Relaxed structures: R-3c IrF3(01-12) on P63mc GaN(10-10)

2 cells of IrF3(01-12) on 3 of GaN(10-10), with [01-1-1] along [0001]; the film is strained by −2.3% and −3.0% in the plane and +1.2% along its normal. The learned potential PET-MAD placed the film on the substrate, for up to three pairs of terminations. DFT then relaxed up to 6 Å on each side of the interface, with the rest of the substrate held and the rest of the film rigid, and the same atoms of each slab alone.

The interface (72 F, 42 Ga, 24 Ir and 42 N atoms), relaxed in r2SCAN+rVV10:
180
Lattice="0 5.1828 0 -9.5471 0 0 0 0 53.76" pbc="T T F"
N -6.364 3.224 6.813
N -3.182 3.224 6.813
N 0.001 3.224 6.813
Ga -6.366 5.015 7.077
Ga -3.183 5.015 7.077
Ga -0.001 5.015 7.077
Ga -7.954 2.605 7.617
Ga -4.772 2.605 7.617
Ga -1.59 2.605 7.617
N -7.957 0.658 7.691
N -4.774 0.658 7.691
N -1.592 0.658 7.691
N -7.955 3.223 9.538
N -4.773 3.223 9.538
N -1.59 3.223 9.538
Ga -7.957 5.163 9.592
Ga -4.774 5.163 9.592
Ga -1.592 5.163 9.592
Ga -9.546 2.606 10.445
Ga -6.364 2.606 10.445
Ga -3.181 2.606 10.445
N -6.367 0.646 10.455
N -3.184 0.646 10.455
N -0.002 0.646 10.455
Ga -6.365 0 12.294
Ga -3.182 0 12.294
Ga 0 0 12.294
N -6.365 3.23 12.294
N -3.182 3.23 12.294
N 0 3.23 12.294
N -7.956 0.639 13.213
N -4.774 0.639 13.213
N -1.591 0.639 13.213
Ga -7.956 2.591 13.213
Ga -4.774 2.591 13.213
Ga -1.591 2.591 13.213
Ga -7.956 0 15.05
Ga -4.774 0 15.05
Ga -1.591 0 15.05
N -7.956 3.23 15.05
N -4.774 3.23 15.05
N -1.591 3.23 15.05
N -6.365 0.639 15.969
N -3.182 0.639 15.969
N 0 0.639 15.969
Ga -6.365 2.591 15.969
Ga -3.182 2.591 15.969
Ga 0 2.591 15.969
Ga -6.365 0 17.806
Ga -3.182 0 17.806
Ga 0 0 17.806
N -6.365 3.23 17.806
N -3.182 3.23 17.806
N 0 3.23 17.806
N -7.956 0.639 18.725
N -4.774 0.639 18.725
N -1.591 0.639 18.725
Ga -7.956 2.591 18.725
Ga -4.774 2.591 18.725
Ga -1.591 2.591 18.725
N -4.822 3.245 20.519
N -1.578 3.244 20.54
Ga -7.93 0.015 20.604
Ga -4.815 0.008 20.585
Ga -1.578 0.018 20.583
N -7.941 3.24 20.563
Ga -3.211 2.579 21.328
N -3.22 0.647 21.427
Ga -9.538 2.588 21.437
N -9.508 0.643 21.497
Ga -6.364 2.595 21.472
N -6.364 0.64 21.659
N -3.252 3.267 23.1
Ga -3.167 0.005 23.308
N -6.353 3.24 23.333
N -9.545 3.258 23.291
Ga -0.011 0.014 23.423
Ga -6.383 0.007 23.649
Ga -1.652 2.492 23.883
N -1.619 0.679 24.029
Ga -4.722 2.521 24.001
Ga -7.991 2.482 24.064
N -8.063 0.663 24.548
N -4.624 0.686 24.455
F -2.601 3.334 25.377
F -7.627 3.478 25.59
F -5.026 3.913 26.134
F -0.206 4.075 26.298
F -6.06 1.389 26.368
F -0.955 1.495 26.401
Ir -4.297 0.534 26.646
Ir -8.814 0.565 26.875
Ir -1.783 3.164 27.11
Ir -6.56 3.124 27.179
F -2.607 4.936 27.428
F -3.513 2.206 27.494
F -8.168 2.217 27.818
F -7.222 4.882 27.755
F -4.769 0.302 28.72
F -0.064 0.347 28.756
F -5.529 2.89 28.867
F -0.817 2.988 28.855
F -2.37 1.025 29.906
F -3.267 3.616 29.9
F -7.119 1.001 29.97
F -8.064 3.6 29.959
Ir -8.799 0.147 30.614
Ir -4.02 0.145 30.591
Ir -6.405 2.73 30.65
Ir -1.64 2.735 30.639
F -9.537 1.865 31.314
F -4.763 1.865 31.314
F -5.679 4.456 31.309
F -0.905 4.456 31.309
F -7.242 2.528 32.448
F -2.468 2.528 32.448
F -7.97 5.117 32.448
F -3.197 5.117 32.448
F -5.676 0.601 33.585
F -0.902 0.601 33.585
F -9.539 3.192 33.585
F -4.766 3.192 33.585
Ir -6.415 2.318 34.269
Ir -1.641 2.318 34.269
Ir -8.799 4.908 34.267
Ir -4.026 4.908 34.267
F -8.066 1.444 34.947
F -3.292 1.444 34.947
F -7.15 4.036 34.952
F -2.376 4.036 34.952
F -5.584 2.105 36.086
F -0.81 2.105 36.086
F -4.855 4.698 36.086
F -0.082 4.698 36.086
F -7.152 0.179 37.223
F -2.379 0.179 37.223
F -8.063 2.771 37.223
F -3.289 2.771 37.223
Ir -6.412 1.896 37.905
Ir -1.639 1.896 37.905
Ir -8.802 4.489 37.906
Ir -4.028 4.489 37.906
F -9.537 1.024 38.59
F -4.763 1.024 38.59
F -5.679 3.614 38.585
F -0.905 3.614 38.585
F -7.242 1.686 39.724
F -2.468 1.686 39.724
F -7.97 4.275 39.724
F -3.197 4.275 39.724
F -9.539 2.35 40.861
F -4.766 2.35 40.861
F -5.676 4.942 40.861
F -0.902 4.942 40.861
Ir -8.802 4.065 41.548
Ir -4.028 4.065 41.548
Ir -6.419 1.473 41.555
Ir -1.646 1.473 41.555
F -8.074 0.603 42.232
F -3.3 0.603 42.232
F -7.152 3.195 42.237
F -2.379 3.195 42.237
F -5.585 1.247 43.376
F -0.811 1.247 43.376
F -4.835 3.858 43.367
F -0.062 3.858 43.367
F -8.009 1.882 44.524
F -3.236 1.882 44.524
F -7.083 4.467 44.528
F -2.309 4.467 44.528
Ir -6.333 1.018 45.217
Ir -1.559 1.018 45.217
Ir -8.731 3.598 45.209
Ir -3.958 3.598 45.209
F -5.576 2.719 45.939
F -0.802 2.719 45.939
F -9.472 0.122 45.972
F -4.699 0.122 45.972
F -7.937 3.252 46.912
F -3.164 3.252 46.912

The strained slab of R-3c IrF3(01-12) alone (72 F and 24 Ir atoms), relaxed in r2SCAN+rVV10:
96
Lattice="0 5.1828 0 -9.5471 0 0 0 0 35.84" pbc="T T F"
F -7.341 3.48 7.099
F -2.568 3.48 7.099
F -5.772 1.442 8.059
F -0.999 1.442 8.059
F -4.928 4.046 8.072
F -0.154 4.047 8.071
Ir -8.93 0.54 8.804
Ir -4.156 0.54 8.804
Ir -6.535 3.139 8.801
Ir -1.761 3.139 8.801
F -8.163 2.245 9.517
F -3.389 2.246 9.517
F -7.273 4.846 9.507
F -2.499 4.846 9.507
F -4.901 0.324 10.643
F -0.128 0.324 10.643
F -5.631 2.894 10.644
F -0.858 2.895 10.644
F -7.169 0.98 11.776
F -2.396 0.98 11.776
F -8.097 3.575 11.774
F -3.324 3.575 11.774
Ir -8.824 0.116 12.452
Ir -4.05 0.116 12.452
Ir -6.44 2.704 12.455
Ir -1.667 2.704 12.455
F -4.791 1.834 13.145
F -0.017 1.834 13.145
F -5.707 4.425 13.14
F -0.933 4.425 13.14
F -7.27 2.497 14.279
F -2.496 2.497 14.279
F -7.998 5.086 14.279
F -3.224 5.086 14.279
F -5.704 0.569 15.416
F -0.93 0.569 15.416
F -4.793 3.16 15.416
F -0.02 3.16 15.416
Ir -6.443 2.287 16.099
Ir -1.669 2.287 16.099
Ir -8.827 4.877 16.098
Ir -4.053 4.877 16.098
F -8.093 1.413 16.778
F -3.32 1.413 16.778
F -7.178 4.005 16.783
F -2.404 4.005 16.783
F -5.611 2.074 17.917
F -0.838 2.074 17.917
F -4.883 4.667 17.917
F -0.109 4.667 17.917
F -7.18 0.148 19.054
F -2.406 0.148 19.054
F -8.09 2.74 19.054
F -3.317 2.74 19.054
Ir -6.44 1.865 19.736
Ir -1.667 1.865 19.736
Ir -8.829 4.457 19.737
Ir -4.056 4.457 19.737
F -4.791 0.993 20.421
F -0.017 0.993 20.421
F -5.707 3.583 20.416
F -0.933 3.583 20.416
F -7.27 1.655 21.555
F -2.496 1.655 21.555
F -7.998 4.244 21.555
F -3.224 4.244 21.555
F -4.793 2.319 22.692
F -0.02 2.319 22.692
F -5.704 4.91 22.692
F -0.93 4.91 22.692
Ir -6.447 1.442 23.386
Ir -1.673 1.442 23.386
Ir -8.829 4.034 23.379
Ir -4.056 4.034 23.379
F -8.102 0.571 24.063
F -3.328 0.571 24.063
F -7.18 3.164 24.068
F -2.406 3.164 24.068
F -5.613 1.216 25.207
F -0.839 1.216 25.207
F -4.863 3.827 25.198
F -0.089 3.827 25.198
F -8.037 1.851 26.355
F -3.263 1.851 26.355
F -7.111 4.436 26.359
F -2.337 4.436 26.359
Ir -6.36 0.987 27.048
Ir -1.587 0.987 27.048
Ir -8.759 3.567 27.04
Ir -3.985 3.567 27.04
F -9.5 0.091 27.803
F -4.726 0.091 27.803
F -5.604 2.688 27.77
F -0.83 2.688 27.77
F -7.965 3.221 28.743
F -3.191 3.221 28.743
